Relaxed surfaces of BaAl11 (I41/amd)

Miller indices refer to the conventional cell with roughly a = 11.3 Å, c = 7.3 Å. A slab's termination, or an adsorbate's site, needn't be the most stable one. Unless it was free, the lattice is the bulk crystal's, which may come from another functional.

A (101) slab (88 Al and 8 Ba atoms), relaxed in r2SCAN:
96
Lattice="8.7008 0 0 -3.0196 17.1376 0 0 0 27.9666" pbc="T T F"
Al 5.94 5.967 7.958
Al 5.419 3.433 8.373
Al -0.353 6.916 8.352
Al 4.01 12.145 8.405
Al -1.984 15.368 8.423
Ba 2.926 8.56 8.54
Ba 1.315 17.097 8.602
Al 1.052 0.857 9.378
Al 2.899 3.059 9.4
Al -0.409 9.465 9.377
Al 1.431 11.648 9.37
Al 7.235 1.886 9.741
Al 1.454 5.376 9.74
Al 5.761 10.496 9.753
Al -0.025 13.946 9.755
Al 4.258 5.518 10.038
Al 6.097 7.704 10.035
Al 2.82 14.105 10.001
Al 4.561 16.197 10.012
Al 7.302 4.821 10.224
Al 5.797 13.391 10.238
Al 0.729 3.018 10.949
Al 5.107 3.049 11.015
Al -0.032 7.294 10.996
Al -0.738 11.592 10.978
Al 3.615 11.606 11
Al -1.521 15.853 11.013
Al 2.918 1.217 11.735
Al 2.585 6.981 11.74
Al 4.359 9.095 11.748
Al 1.417 9.767 11.706
Al 5.868 0.535 11.773
Al 1.083 15.551 11.779
Al -0.03 0.656 12.104
Al 2.938 4.17 12.117
Al -1.51 9.228 12.116
Al 1.446 12.772 12.105
Al 7.296 3.007 12.583
Al 0.398 5.14 12.567
Al 5.807 11.56 12.587
Al -1.109 13.707 12.604
Ba 5.793 6.094 13.24
Ba 4.273 14.665 13.26
Al 4.727 2.678 13.644
Al 0.279 7.73 13.628
Al 3.214 11.221 13.611
Al -1.228 16.309 13.631
Al 4.34 0.017 14.001
Al 2.851 8.551 13.966
Al 6.912 0.839 14.339
Al 2.464 5.891 14.322
Al 5.399 9.397 14.336
Al 0.957 14.485 14.356
Ba 1.398 2.475 14.727
Ba -0.102 11.042 14.707
Al 6.793 3.429 15.4
Al -0.105 5.562 15.384
Al 5.28 11.999 15.363
Al -1.636 14.146 15.379
Al 4.253 4.398 15.85
Al 7.221 7.913 15.863
Al 2.725 12.935 15.862
Al 5.682 16.478 15.85
Al 4.606 1.588 16.226
Al 4.273 7.352 16.232
Al 1.323 8.034 16.193
Al 3.088 10.155 16.187
Al -0.187 16.611 16.219
Al 2.754 15.94 16.261
Al 7.223 1.275 16.97
Al 2.084 5.52 16.952
Al 6.462 5.551 17.018
Al 5.692 9.853 16.954
Al 0.556 14.101 16.966
Al 4.909 14.115 16.988
Al -0.111 3.747 17.743
Al -1.626 12.315 17.728
Al 1.094 0.865 17.931
Al 2.933 3.051 17.929
Al -0.39 9.509 17.954
Al 1.352 11.601 17.965
Al 5.737 3.193 18.227
Al -0.044 6.683 18.225
Al 4.196 11.76 18.212
Al -1.589 15.211 18.214
Al 4.292 5.51 18.567
Al 6.139 7.711 18.588
Al 2.741 14.059 18.596
Al 4.58 16.241 18.59
Ba 4.265 0.009 19.427
Ba 2.856 8.61 19.365
Al 6.155 10.338 19.543
Al 7.544 1.652 19.615
Al 1.772 5.135 19.594
Al 0.161 13.561 19.561
Al 1.251 2.602 20.009

A (101) slab (44 Al and 4 Ba atoms), relaxed in r2SCAN with the first 18 atoms held:
48
Lattice="8.7008 0 0 1.5098 8.5688 0 0 0 27.6072" pbc="T T F"
Al 8.035 3.092 11.702
Al 2.293 3.754 11.795
Al 9.2 5.892 11.795
Al 8.046 0.086 12.106
Al 5.077 3.624 12.106
Al 3.695 1.272 12.6
Al 6.999 7.703 12.6
Ba 3.685 6.743 13.223
Al 1.139 1.592 13.624
Al 6.871 5.13 13.624
Al 0.755 4.284 13.983
Al 3.34 3.439 14.343
Al 9.072 6.977 14.343
Ba 6.526 1.825 14.744
Al 3.211 0.866 15.367
Al 6.515 7.297 15.367
Al 5.134 4.945 15.861
Al 2.165 8.483 15.861
Al 3.837 6.871 7.952
Al 1.837 0.839 8.379
Al 6.25 5.948 8.379
Ba 0.811 4.331 8.568
Al 8.007 1.222 9.397
Al 6.189 3.389 9.397
Al 3.655 2.366 9.759
Al 8.07 7.474 9.759
Al 3.997 5.149 10.043
Al 2.169 7.327 10.043
Al 5.224 8.035 10.236
Al 1.512 1.242 11.011
Al 5.849 1.258 10.986
Al 6.591 5.558 11.011
Al 1.027 2.696 16.19
Al 7.939 4.828 16.19
Al 2.197 5.494 16.229
Al 3.63 3.01 16.967
Al 4.366 7.315 16.987
Al 8.699 7.337 16.967
Al 5.002 0.546 17.74
Al 7.996 1.269 17.971
Al 6.233 3.37 17.971
Al 2.145 1.102 18.22
Al 6.563 6.206 18.22
Al 4.06 5.172 18.582
Al 2.202 7.385 18.582
Ba 0.772 4.299 19.359
Al 4.085 2.552 19.561
Al 8.328 7.865 19.561

A (100) slab (44 Al and 4 Ba atoms), relaxed in r2SCAN:
48
Lattice="7.2489 0 0 0 11.1863 0 0 0 26.9863" pbc="T T F"
Ba 6.35 2.76 7.886
Al 3.747 0.248 7.977
Al 2.701 2.765 8.386
Al 1.405 5.069 9.311
Al 6.05 6.012 9.257
Al 6.004 10.755 9.311
Al 1.371 0.522 9.36
Al 3.159 9.805 10.112
Al 4.116 4.296 10.152
Al 3.09 6.976 10.179
Al 4.204 1.469 10.356
Al 5.429 8.358 10.48
Al 1.896 2.811 10.988
Al 0.507 9.727 11.123
Al 6.782 4.187 11.203
Al 0.441 6.955 11.194
Al 6.827 1.397 11.263
Al 4.969 6.102 12.044
Al 2.347 0.403 12.119
Al 5.009 10.621 12.05
Al 2.335 5.17 12.16
Al 6.347 8.341 13.338
Ba 2.715 8.384 13.442
Ba 4.533 2.791 13.544
Al 7.211 5.519 13.514
Al 0.038 11.112 13.472
Al 0.902 2.748 13.649
Al 4.914 10.763 14.827
Al 2.279 0.509 14.943
Al 2.24 5.028 14.936
Al 4.901 5.996 14.868
Al 0.422 6.99 15.723
Al 6.808 1.362 15.792
Al 0.467 9.781 15.783
Al 6.741 4.134 15.863
Al 5.353 8.404 15.998
Al 1.82 2.765 16.506
Al 3.045 7.062 16.63
Al 4.159 1.383 16.807
Al 3.133 9.889 16.835
Al 4.09 4.212 16.874
Al 5.878 6.115 17.626
Al 1.199 0.419 17.73
Al 1.245 5.161 17.676
Al 5.844 10.663 17.676
Al 4.548 8.358 18.6
Al 3.502 5.841 19.01
Ba 0.898 8.354 19.101

A (110) slab (88 Al and 8 Ba atoms), relaxed in r2SCAN:
96
Lattice="8.7008 0 0 2.6615 13.18 0 0 0 31.6199" pbc="T T F"
Al 7.912 1.545 8.076
Al 3.63 1.75 8.076
Al 1.462 0.13 8.599
Al 1.379 3.165 8.599
Al 7.185 6.764 8.58
Al 7.018 9.711 8.58
Al 7.579 4.005 9.206
Al 6.624 12.47 9.206
Al 9.661 5.992 9.258
Al 4.542 10.483 9.258
Ba 4.258 4.919 9.694
Ba 9.945 11.556 9.694
Al 5.771 1.648 9.899
Al 2.751 8.238 10.094
Al 5.651 8.065 10.428
Al 8.552 8.41 10.428
Al 8.752 1.457 10.632
Al 2.79 1.838 10.632
Al 1.028 3.998 11.244
Al 7.432 5.961 11.226
Al 6.771 10.515 11.226
Al 4.474 12.477 11.244
Al 7.173 3.311 11.878
Al 9.963 6.602 11.946
Al 4.24 9.873 11.946
Al 7.029 13.164 11.878
Al 6.935 0.647 12.487
Al 4.606 2.648 12.487
Al 3.912 7.229 12.466
Al 10.291 9.246 12.466
Al 2.847 4.764 13.178
Al 5.631 5.138 13.165
Al 8.571 11.337 13.165
Al 2.655 11.711 13.178
Ba 1.42 1.648 13.882
Al 8.579 4.936 13.872
Ba 7.101 8.238 13.854
Al 5.624 11.539 13.872
Al 4.738 0.696 14.469
Al 6.804 2.599 14.469
Al 1.708 7.295 14.491
Al 3.794 9.18 14.491
Al 4.234 3.419 15.13
Al 9.969 13.057 15.13
Al 4.25 6.45 15.155
Al 9.953 10.025 15.155
Al 2.064 4.939 15.815
Al 6.414 4.939 15.804
Al 3.438 11.536 15.815
Al 7.789 11.536 15.804
Al 8.584 3.419 16.49
Al 8.6 6.45 16.465
Al 5.603 10.025 16.465
Al 5.619 13.057 16.49
Al 6.058 7.295 17.128
Al 8.145 9.18 17.128
Al 0.387 0.696 17.151
Al 2.453 2.599 17.151
Ba 5.771 1.648 17.738
Al 4.229 4.936 17.748
Al 9.974 11.539 17.748
Ba 2.751 8.238 17.766
Al 7.197 4.764 18.441
Al 7.005 11.711 18.441
Al 1.281 5.138 18.455
Al 4.221 11.337 18.455
Al 2.585 0.647 19.133
Al 8.956 2.648 19.133
Al 8.262 7.229 19.154
Al 5.94 9.246 19.154
Al 2.823 3.311 19.742
Al 5.612 6.602 19.674
Al 8.59 9.873 19.674
Al 2.679 13.164 19.742
Al 5.378 3.998 20.376
Al 3.082 5.961 20.394
Al 2.42 10.515 20.394
Al 8.824 12.477 20.376
Al 4.401 1.457 20.988
Al 7.14 1.838 20.988
Al 10.002 8.065 21.192
Al 4.201 8.41 21.192
Al 7.101 8.238 21.526
Al 1.42 1.648 21.721
Ba 8.609 4.919 21.926
Ba 5.594 11.556 21.926
Al 3.228 4.005 22.414
Al 5.311 5.992 22.362
Al 8.892 10.483 22.362
Al 10.975 12.47 22.414
Al 5.812 0.13 23.021
Al 5.729 3.165 23.021
Al 2.834 6.764 23.039
Al 2.668 9.711 23.039
Al 3.561 1.545 23.544
Al 7.98 1.75 23.544

A (211) slab (66 Al and 6 Ba atoms), relaxed in r2SCAN with the first 24 atoms held:
72
Lattice="8.7008 0 0 4.1713 12.6602 0 0 0 27.52" pbc="T T F"
Ba 1.42 2.522 12.017
Al 6.807 3.663 12.103
Al 4.251 4.735 12.078
Al 6.935 0.914 12.441
Al 4.35 0 12.532
Al 2.086 6.33 12.532
Al 6.436 6.33 12.532
Al 5.937 11.746 12.623
Al 8.621 7.925 12.986
Al 6.065 8.998 12.961
Ba 11.452 10.138 13.047
Al 4.606 2.461 13.679
Al 4.271 7.123 13.989
Al 8.611 5.095 14.076
Al 8.138 10.472 14.141
Al 8.73 0.323 14.496
Al 2.869 4.559 14.475
Al 7.191 2.573 14.591
Al 2.812 0.586 14.706
Al 5.652 4.822 14.686
Al 10.416 7.334 15.04
Al 5.771 0.051 15.105
Al 5.581 10.683 15.193
Al 1.075 2.684 15.503
Ba 8.575 10.049 7.86
Al 11.505 12.425 8.045
Al 5.247 11.248 8.168
Al 5.085 1.15 8.393
Al 2.864 7.488 8.423
Al 5.288 8.543 8.364
Al 0.928 1.223 8.532
Al 9.042 6.548 8.56
Ba 5.767 5.027 8.809
Al 3.01 2.807 8.907
Al 9.109 3.872 8.956
Al 11.781 10.021 9.475
Al 7.314 1.962 9.825
Al 2.488 5.317 9.986
Al 7.101 12.594 10.011
Al 7.21 7.827 10.301
Al 10.029 12.05 10.358
Al 10.016 8.132 10.599
Al 5.611 10.039 10.568
Al 4.15 12.334 10.595
Al 4.763 2.17 10.943
Al 4.259 7.538 11.026
Al 8.61 5.572 11.127
Al 8.244 10.175 11.342
Ba 7.097 7.646 16.012
Al 3.777 8.829 16.218
Al 9.923 9.857 16.189
Al 9.98 5.213 16.574
Al 3.917 6.074 16.563
Al 7.756 11.462 16.6
Al 12.093 11.495 16.583
Al 7.468 4.214 16.69
Al 1.396 0.407 17.203
Al 7.536 1.452 17.151
Ba 4.216 2.527 17.302
Al 10.297 7.593 17.889
Al 5.583 10.237 18.067
Al 9.918 12.135 18.141
Al 9.643 3.06 18.311
Al 5.695 5.43 18.638
Al 8.555 9.685 18.666
Al 11.394 9.946 18.701
Al 4.333 7.81 18.77
Al 2.718 5.316 18.928
Al 8.511 5.646 18.884
Al 7.308 12.141 19.144
Al 7.133 3.201 19.209
Al 6.906 7.769 19.534

A (210) slab (110 Al and 10 Ba atoms), relaxed in r2SCAN:
120
Lattice="7.2489 0 0 0 25.0134 0 0 0 28.3067" pbc="T T F"
Al 0.005 2.736 8.054
Al 2.915 10.245 8.219
Al 0.711 22.766 8.252
Al 5.016 1.429 8.909
Al 2.287 7.631 8.942
Al 1.326 20.176 8.946
Ba 4.661 5.016 8.994
Al 0.371 9.746 8.999
Al 5.944 13.879 8.95
Ba 6.265 17.505 9.012
Al 3.263 22.238 9.013
Al 5.304 11.232 9.09
Al 5.547 23.742 9.088
Al 0.519 0.309 9.251
Al 2.377 2.292 9.333
Al 3.065 12.755 9.338
Al 1.341 14.81 9.331
Al 1.018 4.982 9.383
Al 4.877 8.616 9.377
Al 2.584 17.483 9.42
Al 5.99 21.117 9.374
Al 3.174 24.755 10.139
Al 0.443 12.216 10.221
Al 7.195 7.463 10.281
Al 3.675 19.95 10.299
Al 4.05 15.199 10.432
Al 6.742 2.727 10.691
Al 5.903 0.169 11.399
Al 4.943 12.678 11.418
Al 6.758 14.768 11.446
Al 1.311 18.926 11.448
Al 4.117 2.273 11.465
Al 2.319 6.442 11.454
Al 1.824 3.722 11.716
Al 6.292 10.014 11.654
Al 1.824 16.202 11.722
Al 4.565 22.505 11.651
Al 1.362 1.049 11.824
Ba 2.678 10.019 11.773
Al 4.115 17.69 11.818
Ba 0.917 22.539 11.773
Al 6.777 5.241 11.85
Al 4.959 7.33 11.861
Al 2.272 13.555 11.868
Al 5.904 19.823 11.862
Al 4.119 4.779 12.715
Al 6.753 17.26 12.689
Al 3.615 -0.001 12.88
Al 7.236 12.522 12.932
Al 0.433 7.695 13.031
Al 3.181 20.204 13.027
Al 1.333 5.19 13.934
Al 4.951 11.447 13.948
Al 2.292 17.705 13.908
Al 5.906 23.967 13.921
Al 3.137 7.287 13.977
Al 0.475 19.799 13.967
Al 5.436 21.268 14.146
Al 2.752 2.501 14.153
Ba 6.38 2.501 14.153
Al 5.436 8.748 14.16
Al 0.89 15.008 14.153
Ba 4.519 15.008 14.153
Al 0.475 10.217 14.339
Al 3.137 22.729 14.329
Al 5.906 6.05 14.386
Al 2.292 12.311 14.398
Al 4.951 18.569 14.358
Al 1.333 24.826 14.373
Al 3.181 9.812 15.279
Al 0.433 22.321 15.276
Al 3.615 5.004 15.427
Al 7.236 17.494 15.375
Al 4.119 0.224 15.592
Al 6.753 12.756 15.618
Al 5.904 10.193 16.445
Al 2.272 16.461 16.439
Al 4.959 22.686 16.446
Al 1.362 3.953 16.483
Ba 0.917 7.477 16.534
Al 4.115 12.326 16.489
Ba 2.678 19.997 16.533
Al 6.777 24.775 16.457
Al 1.824 1.281 16.591
Al 1.824 13.814 16.585
Al 4.565 7.511 16.656
Al 6.292 20.002 16.652
Al 4.117 2.73 16.842
Al 5.903 4.834 16.908
Al 1.311 11.09 16.858
Al 6.758 15.248 16.861
Al 4.943 17.338 16.889
Al 2.319 23.574 16.853
Al 6.742 2.276 17.616
Al 4.05 14.818 17.875
Al 3.675 10.066 18.008
Al 7.195 22.553 18.026
Al 0.443 17.8 18.086
Al 3.174 5.261 18.168
Al 1.018 0.021 18.924
Al 5.99 8.899 18.933
Al 2.584 12.533 18.886
Al 4.877 21.4 18.93
Al 2.377 2.71 18.973
Al 1.341 15.206 18.975
Al 3.065 17.261 18.969
Al 0.519 4.693 19.055
Al 5.547 6.274 19.219
Al 5.304 18.784 19.217
Al 3.263 7.778 19.294
Ba 6.265 12.511 19.295
Al 0.371 20.27 19.308
Ba 4.661 25 19.313
Al 5.016 3.573 19.398
Al 1.326 9.84 19.36
Al 5.944 16.137 19.357
Al 2.287 22.386 19.365
Al 0.711 7.25 20.055
Al 2.915 19.771 20.088
Al 0.005 2.266 20.253

A (310) slab (66 Al and 6 Ba atoms), relaxed in r2SCAN with the first 33 atoms held:
72
Lattice="7.2489 0 0 3.6245 17.6871 0 0 0 27.3159" pbc="T T F"
Al 1.812 1.769 11.437
Al 3.624 10.612 11.437
Al 6.769 0.291 11.458
Al 8.582 15.897 11.728
Al 5.916 16.822 12.036
Al 6.769 2.939 12.341
Al 3.145 5.905 12.303
Al 2.718 13.265 12.322
Ba 6.343 13.265 12.322
Al 5.916 9.709 12.607
Al 8.582 10.633 12.916
Al 7.728 5.597 13.227
Al 5.437 7.075 13.206
Al 3.145 8.553 13.185
Al 3.624 15.918 13.206
Al 2.292 3.516 13.497
Al 4.957 4.441 13.805
Al 0.906 0.884 14.091
Ba 4.531 0.884 14.091
Al 7.728 8.245 14.11
Al 4.104 11.211 14.071
Al 8.582 15.015 14.376
Al 5.916 15.939 14.684
Al 7.249 3.537 14.975
Al 6.769 10.903 14.996
Al 9.061 12.381 14.975
Al 4.104 13.859 14.954
Al 4.957 8.823 15.265
Al 2.292 9.747 15.574
Al 10.394 16.517 15.84
Ba 2.718 6.191 15.859
Al 6.343 6.191 15.859
Al 6.769 13.551 15.878
Al 3.713 0.197 7.995
Ba 6.344 2.67 8.748
Al 6.559 13.016 8.86
Al 2.795 2.584 9.093
Al 9.558 16.767 9.065
Al 4.935 17.676 9.352
Al 8.956 14.12 9.628
Al 6.756 15.696 9.605
Al 3.702 5.338 9.654
Al 3.996 12.614 9.714
Al 5.918 10.507 9.955
Al 8.564 11.553 10.234
Ba 8.333 7.976 10.375
Al 4.084 15.284 10.536
Al 4.156 0.625 10.626
Al 4.663 8.002 10.734
Al 1.351 4.425 10.819
Al 6.009 5.359 11.114
Al 4.137 3.289 11.457
Al 2.278 2.619 16.138
Al 4.93 3.57 16.428
Al 6.783 1.485 16.675
Al 7.199 8.859 16.816
Al 7.728 16.142 16.782
Al 5.452 17.654 16.9
Al 9.498 14.115 17.072
Al 4.935 15.024 17.314
Al 8.277 11.431 17.399
Al 7.667 4.206 17.586
Al 4.125 1.197 17.651
Ba 4.614 11.495 17.771
Al 4.886 7.903 17.99
Al 2.284 8.914 18.23
Al 3.081 3.756 18.549
Al 5.285 5.327 18.525
Al 7.606 6.821 18.479
Al 1.207 1.86 18.792
Al 5.879 2.699 19.031
Al 2.905 6.426 19.354

A (312) slab (110 Al and 10 Ba atoms), relaxed in r2SCAN with the first 47 atoms held:
120
Lattice="8.7008 0 0 2.6615 20.5908 0 0 0 29.0943" pbc="T T F"
Al 7.162 8.262 12.113
Al 2.585 6.004 12.486
Al 9.647 13.907 12.709
Al 0.755 1.984 12.836
Al 5.105 1.984 12.836
Al 3.225 10.652 12.963
Al 10.287 18.555 13.186
Al 2.94 3.456 13.6
Al 5.71 16.296 13.559
Al 9.085 4.512 13.79
Al 7.091 13.903 13.782
Al 8.493 16.512 13.818
Al 8.956 7.272 14.008
Al 2.93 0.465 14.102
Ba 5.771 5.612 14.102
Al 2.841 8.186 14.102
Ba 8.611 10.76 14.102
Al 2.751 15.908 14.102
Al 4.171 18.482 14.102
Al 5.425 9.1 14.195
Al 7.291 2.469 14.422
Al 5.297 11.861 14.414
Al 8.55 20.451 14.386
Al 8.672 0.076 14.645
Al 2.741 12.916 14.604
Al 6.756 18.409 15.018
Al 2.456 5.72 15.241
Al 4.926 14.389 15.368
Al 9.277 14.389 15.368
Al 4.735 2.466 15.495
Al 3.096 10.368 15.718
Al 7.22 8.11 16.09
Al 7.112 15.861 16.131
Al 8.601 5.717 16.313
Al 1.302 8.326 16.349
Al 4.555 16.916 16.322
Al 4.427 19.677 16.54
Al 4.35 0 16.633
Ba 1.42 2.574 16.633
Al 4.261 7.722 16.633
Al 5.681 10.295 16.633
Al 7.101 12.869 16.633
Ba 9.942 18.017 16.633
Al 6.935 0.914 16.727
Al 6.807 3.674 16.945
Al 10.06 12.265 16.918
Al 2.761 14.874 16.953
Al 6.365 6.542 8.046
Al 4.485 14.296 8.188
Al 8.634 12.067 8.623
Al 2.717 12.341 8.702
Al 1.401 9.823 8.842
Al 7.055 14.192 8.935
Al 3.309 0.344 9.019
Ba 8.696 1.477 9.014
Al 3.207 3.017 9.046
Al 5.774 4.008 8.957
Ba 2.951 6.582 8.95
Al 8.284 4.991 9.226
Al 2.879 16.287 9.231
Al 5.861 11.695 9.313
Al 8.692 16.653 9.263
Al 8.382 7.734 9.432
Al 4.327 18.811 9.4
Al 5.842 8.772 9.542
Al 5.663 16.448 9.554
Al 9.746 14.213 9.88
Al 5.409 1.554 10.173
Al 3.672 10.237 10.181
Al 10.485 18.76 10.33
Al 8.006 10.191 10.483
Al 6.088 6.13 10.719
Al 1.483 3.942 10.995
Al 10.174 11.676 11.105
Al 4.317 4.102 11.304
Al 7.595 12.713 11.283
Al 2.901 1.544 11.369
Al 7.459 15.447 11.459
Al 7.253 3.516 11.6
Al 8.696 6.102 11.619
Al 1.477 8.672 11.616
Al 10.113 16.306 11.608
Ba 7.199 18.929 11.558
Ba 4.265 13.813 11.678
Al 3.937 17.298 11.676
Al 4.354 8.099 11.82
Al 5.789 10.657 11.944
Al 3.822 20.057 11.897
Al 7.282 0.497 12.026
Al 4.203 4.673 17.136
Al 4.153 12.48 17.251
Al 8.277 10.255 17.506
Al 6.362 6.198 17.743
Al 6.631 18.115 17.758
Al 2.01 6.135 18.048
Al 8.877 14.862 18.086
Al 4.725 2.125 18.336
Al 8.538 7.63 18.646
Al 2.735 20.539 18.552
Al 5.985 8.653 18.816
Al 4.051 18.099 18.83
Al 2.879 0.139 18.901
Al 8.467 4.767 18.934
Al 6.058 11.416 19.019
Al 8.391 20.124 19.058
Al 7.374 2.193 19.249
Al 2.359 13.403 19.238
Ba 2.71 9.818 19.26
Al 8.56 12.377 19.26
Ba 5.617 14.943 19.307
Al 4.266 6.554 19.382
Al 2.244 16.123 19.371
Al 2.945 3.954 19.534
Al 5.725 4.298 19.599
Al 8.378 17.187 19.639
Al 1.203 1.907 20.21
Al 7.993 9.839 20.184
Al 10.463 18.698 20.3
Al 6.215 18.602 20.439
Al 3.982 19.939 21.059

A (112) slab (88 Al and 8 Ba atoms), relaxed in r2SCAN with the first 36 atoms held:
96
Lattice="8.7008 0 0 0 15.8199 0 0 0 29.0267" pbc="T T F"
Al 1.139 1.331 12.602
Al 3.34 3.313 12.555
Al 7.69 12.507 12.555
Al 5.489 14.488 12.602
Al 5.134 5.286 13.378
Al 0.784 10.533 13.378
Ba 6.526 1.977 13.546
Al 2.175 5.932 13.546
Al 0 7.91 13.546
Al 4.35 7.91 13.546
Al 6.526 9.887 13.546
Ba 2.175 13.842 13.546
Al 7.917 5.286 13.714
Al 3.567 10.533 13.714
Al 3.211 1.331 14.49
Al 1.011 3.313 14.537
Al 5.361 12.507 14.537
Al 7.562 14.488 14.49
Al 6.536 7.268 15.075
Al 2.185 8.552 15.075
Al 3.595 3.955 15.194
Al 7.946 11.865 15.194
Al 0.655 0.642 15.312
Al 5.006 15.178 15.312
Al 6.18 4.597 15.85
Al 3.98 6.579 15.897
Al 8.33 9.241 15.897
Al 1.83 11.223 15.85
Al 7.975 2.624 16.673
Al 3.624 13.196 16.673
Al 2.841 0 16.841
Al 7.191 0 16.841
Al 5.016 1.977 16.841
Ba 0.665 5.932 16.841
Ba 5.016 9.887 16.841
Al 0.665 13.842 16.841
Al 6.179 1.419 8.053
Al 1.828 14.401 8.053
Al 6.659 3.974 8.596
Al 2.309 11.846 8.596
Al 3.71 0.505 8.811
Al 0.829 7.142 8.755
Al 5.18 8.677 8.755
Al 8.06 15.315 8.811
Al 6.963 6.635 9.213
Al 2.613 9.185 9.213
Al 0.479 4.526 9.297
Al 4.829 11.294 9.297
Al 2.251 2.537 10.078
Al 6.601 13.283 10.078
Ba 3.68 5.845 10.164
Ba 8.03 9.975 10.164
Al 8.054 1.947 10.313
Al 3.704 13.873 10.313
Al 5.914 0.086 10.374
Al 5.044 2.64 10.395
Al 0.693 13.18 10.395
Al 1.563 15.733 10.374
Al 6.86 4.601 11.235
Al 2.509 11.219 11.235
Al 0.316 6.509 11.299
Al 4.667 9.311 11.299
Al 3.72 0.609 11.811
Al 8.07 15.211 11.811
Al 0.738 3.907 11.934
Al 5.088 11.913 11.934
Al 6.459 7.295 12.011
Al 2.109 8.525 12.011
Al 2.073 2.608 17.032
Al 6.423 13.212 17.032
Al 3.85 4.605 17.805
Al 6.012 6.616 17.797
Al 1.661 9.203 17.797
Al 8.201 11.215 17.805
Al 0.724 0.627 18.387
Al 6.419 4.003 18.44
Al 2.068 11.817 18.44
Al 5.074 15.192 18.387
Al 3.427 7.285 18.607
Al 7.778 8.535 18.607
Al 6.909 1.409 19.176
Al 0.359 3.351 19.247
Al 4.709 12.469 19.247
Al 2.558 14.411 19.176
Al 2.203 5.249 19.997
Al 7.719 5.983 20.003
Al 3.369 9.837 20.003
Al 6.554 10.571 19.997
Al 1.161 7.741 20.149
Al 5.511 8.079 20.149
Ba 3.636 2.011 20.19
Ba 7.987 13.809 20.19
Al 4.946 5.391 20.288
Al 0.595 10.428 20.288
Al 6.911 3.527 21.016
Al 2.56 12.293 21.016
